Relaxed structures: amorphous Ge27Ag20Ga19Se34

A learned potential made each cell by melting and quenching, and DFT then relaxed it at 0 K.

A cell of the glass, with its volume free (Ag19Ga19Ge26Se33), relaxed in r2SCAN+rVV10:
97
Lattice="13.0172 0 0 0 13.0172 0 0 0 13.0172" pbc="T T T"
Ag 3.998 11.749 0.013
Se 9.76 8.86 0.181
Se 12.183 5.9 0.277
Se 2.755 7.655 0.443
Ge 8.565 6.967 1.008
Ge 3.378 2.776 1.364
Ag 12.368 3.245 1.396
Se 6.259 7.544 1.434
Ge 5.943 10.026 1.537
Ga 4.951 0.728 1.634
Ag 7.458 1.577 1.611
Se 9.554 3.463 1.565
Ga 1.101 6.203 1.705
Se 9.294 12.56 1.788
Se 5.737 3.75 1.856
Ag 1.786 11.486 1.912
Ga 3.404 9.52 2.016
Ag 12.908 0.548 2.226
Ge 11.839 9.227 2.297
Ge 9.444 5.482 2.801
Ge 1.89 4.117 2.859
Ge 7.876 10.971 3.053
Ag 2.504 1.067 3.191
Ag 10.616 1.815 3.195
Ag 4.373 11.83 3.286
Se 9.598 9.275 3.649
Ge 4.119 4.816 3.704
Se 0.179 7.399 3.717
Ga 5.764 6.966 3.896
Se 3.483 8.008 3.99
Ge 12.656 11.038 3.972
Ag 0.244 2.651 4.125
Ge 7.602 5.386 4.34
Ga 11.284 6.046 4.318
Ga 1.959 11.892 4.636
Se 8.083 1.306 4.701
Ge 6.495 12.383 4.706
Ge 12.036 0.289 4.765
Se 4.611 3.104 5.381
Se 6.905 8.816 5.438
Ge 3.533 10.069 5.351
Ag 3.848 0.558 5.607
Ga 7.06 3.362 5.599
Se 11.437 3.922 5.592
Ga 11 9.756 5.795
Ga 9.949 0.203 6.049
Ag 0.779 9.717 6.028
Ag 1.092 0.81 6.186
Ge 8.236 6.839 6.199
Se 10.645 7.292 6.304
Se 5.027 6.281 6.901
Se 9.189 11.086 7.046
Se 1.642 5.706 7.127
Ge 5.304 9.768 7.065
Ga 6.158 12.086 7.127
Ga 12.708 4.291 7.612
Ge 1.542 8.051 7.912
Ge 7.329 3.768 8.016
Ge 4.316 0.524 8.148
Se 1.187 2.467 8.222
Se 10.446 1.288 8.26
Ge 7.164 6.242 8.328
Ga 3.72 4.859 8.446
Ge 4.028 8.066 8.353
Ag 12.302 9.714 8.475
Se 0.526 12.009 8.477
Ge 5.131 2.83 8.815
Se 10.251 8.324 9.212
Ge 9.471 3.315 9.29
Se 11.313 4.872 9.54
Ga 9.099 10.309 9.52
Ag 6.427 12.884 9.526
Ge 12.677 1.085 9.585
Ga 2.709 12.298 9.572
Ga 8.745 0.405 10.118
Se 0.688 7.429 10.206
Se 6.767 9.964 10.223
Se 4.308 6.545 10.263
Ag 7.365 7.468 10.522
Se 3.476 10.206 10.584
Ag 2.039 5.269 10.955
Se 10.377 11.75 10.986
Se 5.385 2.933 11.282
Se 9.285 2.383 11.493
Ag 11.265 7.561 11.458
Se 2.474 0.628 11.665
Ga 1.722 9.047 11.713
Ga 13.009 3.986 11.829
Ag 11.803 1.756 12
Ga 2.969 3.174 11.974
Se 8.097 5.584 12.105
Ag 6.045 0.602 12.188
Ge 6.588 11.16 12.347
Ge 5.663 5.256 12.733
Ge 0.401 0.009 12.869
Se 0.213 10.557 12.895
Ga 8.925 11.172 12.858

A cell of the glass, with its volume free (Ag21Ga19Ge28Se35), relaxed in r2SCAN+rVV10:
103
Lattice="13.3103 0 0 0 13.3103 0 0 0 13.3103" pbc="T T T"
Ga 7.099 11.039 0.142
Ag 7.777 0.366 0.246
Se 11.387 3.14 0.265
Ag 1.604 10.259 0.343
Se 12.343 9.391 0.403
Ge 8.524 5.841 0.565
Ge 8.928 3.329 0.662
Se 5.44 7.882 0.748
Ge 0.339 12.682 0.837
Ge 4.892 11.827 1.061
Se 8.38 9.136 1.165
Ge 9.733 12.444 1.212
Ga 12.522 1.364 1.583
Ga 1.899 5.541 1.655
Ge 2.334 3.162 1.941
Se 13.074 6.467 1.946
Se 5.769 0.66 2.022
Se 5.948 4.08 2.074
Ga 12.049 4.401 2.299
Se 2.644 8.945 2.37
Ga 5.238 6.305 2.601
Ge 9.658 10.496 2.613
Ga 8.99 6.516 2.929
Se 10.686 0.535 3.023
Ge 8.967 2.343 3.043
Ge 4.395 10.514 3.168
Se 0.26 2.75 3.313
Ag 3.134 1.175 3.376
Ge 0.953 12.133 3.354
Ge 0.67 9.682 3.645
Ag 7.127 12.649 3.665
Ga 4.215 3.585 3.771
Se 10.166 4.335 3.814
Se 3.174 5.967 3.753
Ga 11.456 9.493 3.923
Se 6.859 7.176 4.206
Se 10.7 7.316 4.458
Ge 3.238 12.194 4.521
Ga 6.119 9.528 4.645
Se 8.315 10.749 4.777
Ag 5.124 0.542 5.232
Ge 8.469 1.836 5.563
Se 13.124 12.544 5.613
Se 1.891 9.093 5.755
Se 7.392 3.95 5.99
Ga 5.022 3.34 6.105
Ga 11.578 10.646 6.09
Se 10.723 2.408 6.415
Se 2.041 1.536 6.465
Ge 1.909 11.567 6.569
Ga 7.152 0.052 6.793
Se 13.078 5.417 6.765
Ag 7.321 6.582 6.754
Ag 9.841 7.755 6.887
Se 4.208 5.525 6.967
Se 5.366 9.623 7.068
Ga 0.582 7.643 7.257
Ag 4.876 12.253 7.501
Ge 4.189 1.575 7.646
Ga 7.746 9.074 7.603
Ag 9.453 4.219 7.941
Se 12.004 8.965 7.879
Se 10.558 11.901 8.086
Ga 11.323 0.938 8.201
Ge 0.444 1.721 8.228
Ge 8.11 11.483 8.187
Ge 0.841 4.138 8.549
Se 7.241 1.722 8.944
Ag 11.37 6.222 8.874
Ag 5.853 5.73 9.045
Ga 2.806 11.954 9.049
Ge 3.1 5.048 9.104
Ag 8.637 6.619 9.198
Se 2.157 7.359 9.22
Ge 7.591 4.048 9.917
Ag 4.427 8.612 9.973
Se 1.684 0.737 10.103
Ge 4.233 1.627 10.159
Se 0.597 10.464 10.259
Se 10.787 1.372 10.537
Se 12.984 4.611 10.626
Ge 7.357 11.712 10.638
Ag 10.087 4.413 10.663
Ge 10.311 8.113 10.662
Ag 10.663 11.005 10.687
Ge 8.405 0.694 10.828
Se 6.775 7.82 10.751
Ga 4.869 12.445 10.871
Ag 4.575 4.277 11.143
Ag 12.776 12.815 11.086
Ga 0.731 6.704 11.253
Ag 3.046 10.672 11.293
Ge 12.642 8.697 11.387
Ag 8.525 9.709 11.761
Ge 7.439 2.648 12.095
Ge 6.276 6.06 12.528
Se 10.451 6.386 12.537
Ga 3.479 8.502 12.611
Se 2.652 6.151 12.67
Ag 5.139 2.416 13.094
Ge 11.624 11.661 13.124
Se 2.575 2.078 13.154
Ag 2.789 12.764 13.25

A cell of the glass, with its volume free (Ag19Ga19Ge26Se33), relaxed in r2SCAN+rVV10:
97
Lattice="13.0477 0 0 0 13.0477 0 0 0 13.0477" pbc="T T T"
Ga 5.359 2.534 0.026
Ge 1.688 4.534 0.39
Ga 4.089 10.7 0.447
Se 9.837 6.496 0.5
Se 7.212 8.944 0.792
Ag 1.936 12.285 0.93
Ag 5.454 5.158 0.964
Ag 5.563 12.786 1.049
Ag 10.679 11.526 1.127
Ag 7.803 1.245 1.229
Ag 3.478 1.481 1.391
Se 8.099 3.892 1.376
Ge 10.86 8.734 1.442
Ag 10.374 2.196 1.692
Se 0.245 8.05 1.664
Se 3.083 5.823 1.909
Ge 12.77 3.795 1.956
Ag 12.503 0.399 2.185
Ag 0.098 10.67 2.283
Ag 5.683 2.83 2.583
Ge 1.481 2.069 2.744
Se 4.284 9.569 2.694
Ag 8.622 10.585 2.733
Ge 9.385 0.162 3.064
Ge 2.487 11.152 3.308
Ge 6.865 12.901 3.345
Ga 8.234 4.825 3.522
Se 6.729 6.769 3.506
Ga 2.539 4.177 3.649
Ge 10.322 8.016 3.84
Ga 6.25 10.517 3.918
Se 10.472 5.576 4.135
Ag 11.171 11.624 4.085
Ge 8.006 8.59 4.631
Se 4.612 3.884 4.833
Ge 1.253 9.414 4.774
Ge 3.717 12.866 4.813
Se 1.041 5.641 5.061
Ga 4.914 6.334 5.122
Se 1.807 1.31 5.15
Ag 5.819 1.382 5.16
Ga 9.507 1.366 5.227
Se 11.749 2.343 5.219
Ga 2.719 7.461 5.347
Se 7.974 3.401 5.484
Ga 11.913 8.835 5.519
Ge 12.837 13.011 5.601
Se 5.46 10.307 6.314
Se 10.143 10.477 6.263
Ge 9.587 5.048 6.493
Ag 7.019 12.286 6.713
Se 1.331 10.793 6.788
Ge 3.554 11.744 7.088
Ge 7.484 8.68 7.201
Ge 11.478 3.615 7.255
Ga 0.095 5.414 7.338
Se 6.235 6.445 7.25
Se 8.838 0.808 7.534
Se 12.069 7.603 7.695
Ge 5.15 1.627 7.799
Se 2.665 7.849 7.794
Se 2.893 2.84 7.989
Ga 10.335 12.055 8.049
Se 12.613 12.999 8.131
Ga 9.619 6.895 8.35
Ge 4.379 6.637 8.816
Se 6.398 3.476 8.967
Ag 0.747 9.457 9.01
Ge 11.966 2.086 9.078
Ge 4.003 4.277 9.642
Se 1.241 5.234 9.647
Ag 8.555 8.804 9.602
Ga 3.759 11.329 9.645
Se 5.546 0.163 9.77
Se 9.945 4.887 9.818
Ga 1.193 2.73 9.897
Se 9.916 10.965 10.122
Se 5.937 9.924 10.267
Ga 5 7.77 10.856
Ga 6.562 2.131 11
Ag 1.646 11.587 11
Ga 11.112 1.071 11.153
Se 12.654 9.906 11.302
Se 8.741 1.246 11.758
Ga 11.127 5.329 11.804
Ge 0.412 5.971 11.841
Se 6.464 6.056 11.759
Ag 3.813 0.032 11.908
Ge 3.162 3.132 11.908
Ag 1.313 1.243 11.989
Ge 8.313 7.688 11.979
Ga 8.956 11.832 12.272
Ge 0.969 8.288 12.418
Ge 12.49 12.429 12.484
Se 11.892 2.991 12.635
Se 3.382 8.426 12.643
Ge 6.607 10.872 12.552

A cell of the glass, with its volume free (Ag21Ga19Ge28Se35), relaxed in r2SCAN+rVV10:
103
Lattice="13.2823 0 0 0 13.2823 0 0 0 13.2823" pbc="T T T"
Ge 6.819 3.507 0.053
Se 2.723 5.192 0.083
Ga 3.204 0.427 0.173
Se 13.27 10.087 0.435
Se 7.436 1.206 0.634
Se 6.243 11.056 0.664
Se 10.871 12.981 0.748
Se 12.593 6.491 0.866
Se 9.787 9.265 1.173
Se 3.084 8.685 1.295
Ga 5.483 8.851 1.293
Se 1.2 0.319 1.449
Ag 4.989 1.655 1.385
Ga 12.555 4.04 1.465
Ge 10.16 3.639 1.739
Ga 6.733 5.36 1.658
Ga 3.326 3.456 1.86
Ge 4.605 12.254 2.017
Se 9.043 5.786 2.215
Ge 9.039 1.453 2.532
Ag 1.342 6.564 2.588
Ge 0.427 11.047 2.629
Ga 2.842 10.673 2.753
Ge 1.135 3.829 3.021
Ge 8.441 10.236 3.062
Ga 11.55 12.31 3.175
Se 4.944 4.877 3.263
Se 6.492 8.63 3.472
Se 12.365 1.379 3.658
Ag 10.846 9.486 3.719
Se 13.271 8.753 3.797
Ge 5.501 1.949 3.969
Ge 3.328 6.56 4.211
Ag 9.201 12.451 4.158
Se 5.817 12.687 4.224
Se 7.817 2.805 4.251
Ag 1.486 0.457 4.362
Ag 9.102 7.436 4.36
Se 3.281 10.042 5.089
Se 11.51 4.951 5.292
Ga 3.518 12.563 5.334
Ga 0.598 4.236 5.377
Ga 11.216 2.408 5.554
Ge 5.466 7.314 5.595
Ge 8.799 1.106 5.827
Ga 0.956 9.613 5.807
Ag 9.117 9.914 5.833
Se 7.52 5.868 5.929
Se 2.457 5.561 6.318
Se 5.148 2.857 6.42
Ag 11.179 8.198 6.368
Ag 2.817 1.607 6.504
Se 0.182 11.751 6.642
Se 0.246 2.22 6.819
Se 7.219 11.169 7.05
Ge 4.86 5.265 7.075
Ga 11.1 10.926 7.182
Ga 8.724 7.605 7.253
Ga 6.018 9.071 7.328
Se 0.341 7.88 7.375
Ag 9.688 2.899 7.558
Ga 7.155 1.813 7.669
Ag 10.623 5.632 7.705
Ge 4 12.349 7.822
Se 3.858 9.972 8.422
Se 10.368 12.67 8.877
Ge 5.556 0.466 8.996
Ga 1.112 11.306 8.988
Ag 2.075 0.435 9.054
Ag 3.86 2.718 9.07
Ag 10.836 8.108 9.239
Ge 0.173 2.367 9.341
Ga 8.254 11.384 9.259
Ge 8.507 5.711 9.434
Ge 6.966 7.9 9.398
Ge 11.254 3.548 9.468
Ag 5.55 5.38 9.485
Ge 0.048 9.129 9.453
Ge 7.601 3.341 9.681
Se 1.758 4.124 9.68
Se 3.481 7.199 10.214
Ag 12.809 13.152 10.262
Ge 11.706 5.818 10.404
Ag 11.357 10.617 10.38
Se 8.662 9.312 10.463
Ge 4.977 9.17 10.574
Se 6.738 12.593 10.744
Se 9.599 2.376 10.937
Ag 4.17 1.047 11.207
Ge 5.583 3.381 11.21
Ge 1.398 8.106 11.223
Ag 1.937 12.358 11.477
Se 9.614 6.076 11.72
Ga 4.612 5.714 11.986
Ag 4.429 11.369 12.033
Ag 2.212 2.822 12.076
Ge 0.4 6.013 12.055
Ga 2.266 9.965 12.539
Se 12.807 2.822 12.58
Ge 12.937 0.405 12.839
Ge 9.181 3.924 12.787
Ge 10.982 10.791 12.934
Se 6.347 7.078 13.144

A cell of the glass, with its volume free (Ag19Ga19Ge26Se33), relaxed in r2SCAN+rVV10:
97
Lattice="13.0775 0 0 0 13.0775 0 0 0 13.0775" pbc="T T T"
Ga 6.832 11.626 0.131
Se 5.326 8.349 0.237
Se 8.551 3.934 0.416
Ge 3.445 5.281 0.687
Se 10.786 9.74 0.764
Se 1.302 11.516 0.947
Ag 10.952 2.705 1.091
Se 8.657 12.999 1.074
Se 12.964 4.46 1.189
Ga 7.919 6.105 1.507
Ag 6.235 1.197 1.552
Ge 5.445 6.342 1.69
Ga 5.866 10.252 1.813
Ag 4.13 2.982 1.917
Ag 2.001 7.255 1.88
Ge 12.77 0.014 2.141
Ga 10.636 11.597 2.289
Ag 1.449 2.133 2.626
Ge 2.069 9.743 2.606
Ag 3.828 0.413 2.867
Se 9.738 6.071 3.05
Ag 2.478 4.842 3.213
Ag 12.541 6.085 3.189
Se 7.603 9.326 3.292
Se 4.078 10.936 3.344
Se 9.939 2.083 3.455
Ga 8.103 0.429 3.597
Ag 4.203 7.143 3.713
Ga 6.034 1.837 4.122
Ga 9.013 4.124 4.325
Ag 11.119 10.047 4.406
Se 0.659 10.579 4.439
Ga 8.837 11.293 4.399
Ge 1.027 0.257 4.486
Ga 3.22 2.638 4.482
Se 6.607 4.148 4.542
Ag 1.483 6.893 4.852
Ge 12.563 3.71 4.984
Ag 9.524 7.869 5.068
Ga 6.089 8.392 5.067
Ge 12.171 7.743 5.199
Ag 3.998 4.931 5.632
Se 12.345 1.317 5.806
Ge 3.476 8.123 5.899
Ge 4.655 1.233 6.195
Ga 2.329 10.251 6.246
Se 10.491 4.247 6.317
Se 5.851 10.585 6.291
Ge 2.782 12.699 6.26
Se 7.509 6.994 6.542
Se 1.145 4.669 6.642
Ge 8.294 10.625 6.751
Ge 11.02 6.575 7.098
Ag 2.8 2.841 7.232
Ag 0.664 8.37 7.269
Se 8.936 1.155 7.428
Se 11.524 11.552 7.399
Se 4.399 6.735 7.61
Ga 12.409 0.666 8.196
Ge 8.443 8.561 8.16
Ge 0.23 6.029 8.523
Ge 8.012 12.309 8.494
Se 1.86 13.05 8.527
Se 6.24 3.9 8.611
Ge 4.956 10.936 8.698
Ge 4.706 1.959 8.773
Ge 1.315 10.57 8.777
Ga 8.312 2.677 9.109
Ga 2.567 7.131 9.196
Ge 11.276 10.076 9.304
Ag 10.472 7.589 9.427
Se 10.225 4.045 9.598
Se 6.469 9.242 9.682
Ga 6.1 0.2 9.84
Se 3.165 9.49 9.925
Ga 12.115 2.377 10.037
Ag 2.796 3.019 10.207
Ge 0.584 4.397 10.409
Se 9.501 11.515 10.38
Se 12.944 11.254 10.733
Se 7.363 6.329 10.764
Ge 5.591 4.589 10.913
Se 7.873 1.454 11.129
Ge 3.205 5.522 11.154
Ga 9.34 5.094 11.539
Ge 7.846 10.112 11.515
Se 4.942 12.329 11.77
Se 11.412 1.215 12.044
Se 10.722 6.968 11.986
Ga 12.898 5.869 12.254
Se 1.186 7.929 12.521
Ge 6.47 2.86 12.584
Ag 3.931 1.412 12.695
Ge 7.778 7.873 12.739
Ga 12.904 9.909 12.826
Ge 0.569 0.994 12.978
Ag 1.955 3.196 13.047

A cell of the glass, with its volume free (Ag21Ga19Ge28Se35), relaxed in r2SCAN+rVV10:
103
Lattice="13.2952 0 0 0 13.2952 0 0 0 13.2952" pbc="T T T"
Ag 11.62 8.307 0.221
Se 8.337 1.82 0.281
Se 4.167 1.147 0.364
Ag 1.249 3.632 0.455
Se 6.241 8.911 0.456
Se 12.675 10.944 0.504
Ge 2.125 13.137 0.523
Ag 8.491 10.519 0.635
Ga 11.428 13.203 0.624
Ge 12.305 2.338 0.707
Ga 2.011 10.652 0.686
Ag 6.231 13.229 1.311
Ge 6.502 3.27 1.47
Se 7.772 5.544 1.522
Se 3.806 6.993 1.601
Se 0.399 5.823 1.656
Ge 5.086 10.784 1.671
Ga 9.272 12.783 1.791
Ga 6.077 7.208 2.435
Se 11.122 3.485 2.535
Se 0.9 0.47 2.597
Se 3.21 3.529 2.627
Se 10.763 7.682 2.563
Ga 9.045 9.405 2.881
Ge 2.337 5.762 3
Ge 2.813 10.253 3.013
Ag 7.275 11.397 3.006
Ge 9.769 1.569 3.353
Se 11.004 11.334 3.641
Se 7.478 2.602 3.682
Ga 12.081 9.147 3.946
Ga 6.327 0.364 3.958
Ga 1.743 2.347 4.124
Ag 5.176 9.523 4.126
Ge 2.334 12.543 4.118
Ge 1.162 9.025 4.426
Ag 12.749 3.475 4.604
Ge 7.441 7.965 4.554
Ge 4.129 0.881 5.01
Se 5.434 5.275 5.124
Ge 2.036 6.842 5.193
Se 9.61 4.798 5.429
Ag 8.387 10.232 5.402
Se 8.16 12.844 5.387
Se 11.04 1.53 5.638
Ge 11.635 12.44 5.713
Ga 4.994 3.072 5.942
Se 0.226 5.477 6.149
Ga 7.609 5.966 6.067
Se 10.818 8.564 6.124
Ge 0.768 12.544 6.067
Ga 11.236 6.186 6.419
Ag 0.904 2.033 6.54
Ag 4.173 7.374 6.505
Se 1.275 10.184 6.601
Ag 3.919 10.211 6.607
Ga 6.272 9.09 6.651
Se 7.054 2.364 6.985
Se 4.136 13.033 7.286
Se 3.193 3.314 7.686
Ga 8.15 11.889 7.678
Ge 10.857 12 8.034
Ag 8.483 9.376 8.151
Ga 6.393 0.398 8.309
Ag 11.159 1.757 8.284
Ge 11.467 9.573 8.316
Ag 0.131 0.132 8.501
Ge 6.971 6.204 8.49
Ag 5.818 10.889 8.59
Ge 2.621 7.491 8.707
Ge 2.541 1.119 8.838
Se 10.842 5.737 8.829
Ag 5.337 8.101 9.039
Ga 6.795 3.651 9.062
Ga 0.368 8.646 9.203
Se 0.403 3.916 9.405
Ge 2.503 4.998 9.357
Ge 9.026 7.174 9.455
Ag 9.04 0.115 9.603
Se 9.033 2.784 9.706
Se 0.958 11.008 10.15
Se 5.809 1.713 10.36
Ag 10.116 9.415 10.495
Ge 12.59 1.594 10.593
Ag 5.605 5.56 10.581
Ga 12.306 5.409 10.785
Se 4.774 11.458 11.017
Se 3.446 7.886 11.057
Ge 6.298 9.494 11.215
Ga 3.465 1.825 11.253
Ge 12.061 10.863 11.396
Se 8.23 11.074 11.379
Se 3.465 4.374 11.508
Se 13.125 7.541 11.514
Se 11.021 13.128 11.475
Ga 2.782 10.156 11.699
Ag 7.221 0.096 11.925
Se 9.34 7.117 11.899
Ge 11.452 3.466 12.022
Ge 9.043 3.591 12.012
Ge 1.131 1.518 12.322
Ge 7.449 5.599 12.364
Ag 1.913 6.282 12.762
